Relaxed point defects in NiRuW2 (Cmcm)

Each is one defect in a periodic cell, named by the atoms that it adds and removes. Nearby atoms may have rearranged, and its site needn't be the most stable one. Unless it was free, the lattice is the bulk crystal's, which may come from another functional.

One Ni vacancy (Ni11Ru12W24), relaxed in r2SCAN:
47
Lattice="-5.3905 0 8.7685 2.6952 -4.6991 8.7685 5.3905 0 17.5371" pbc="T T T"
Ru 0.006 -1.535 5.476
W -1.333 -0.82 7.65
W 1.32 -0.85 7.704
W 1.368 -3.842 9.867
Ni -2.705 -1.549 9.86
Ru -0.02 -1.536 9.864
W 1.323 -0.853 12.022
W -4.048 -0.822 12.049
Ni -0.003 -3.152 12.062
Ru 2.699 -3.153 12.064
W -1.337 -0.82 12.074
W 1.36 -3.868 14.244
Ni -2.697 -1.549 14.247
Ru 0 -1.531 14.249
W -1.36 -3.868 14.253
W 4.03 -3.882 14.264
Ni 2.697 -1.549 14.251
Ru -2.699 -3.153 16.434
Ni 0.003 -3.152 16.436
Ru 2.696 -3.161 16.442
W 1.337 -0.82 16.424
W 4.048 -0.822 16.448
W -1.323 -0.853 16.476
W 1.365 -3.888 18.635
W 4.015 -3.86 18.631
W -1.368 -3.842 18.63
Ru 0.02 -1.536 18.634
Ni 2.705 -1.549 18.637
Ru 5.39 -1.515 18.633
Ni 0.002 -3.152 20.831
Ru 2.693 -3.164 20.828
Ni 5.392 -3.156 20.818
W -1.32 -0.85 20.793
W 1.333 -0.82 20.847
W 4.054 -0.829 20.821
W 1.36 -3.879 23.035
W 4.03 -3.879 22.999
W 6.751 -3.882 23.003
Ru -0.006 -1.535 23.021
Ni 2.695 -1.55 23.017
Ni -0.001 -3.156 25.217
Ru 2.697 -3.164 25.207
Ni 5.388 -3.152 25.204
W 1.337 -0.829 25.214
W 1.375 -3.86 27.404
W 4.026 -3.888 27.4
Ru 2.694 -3.161 29.593
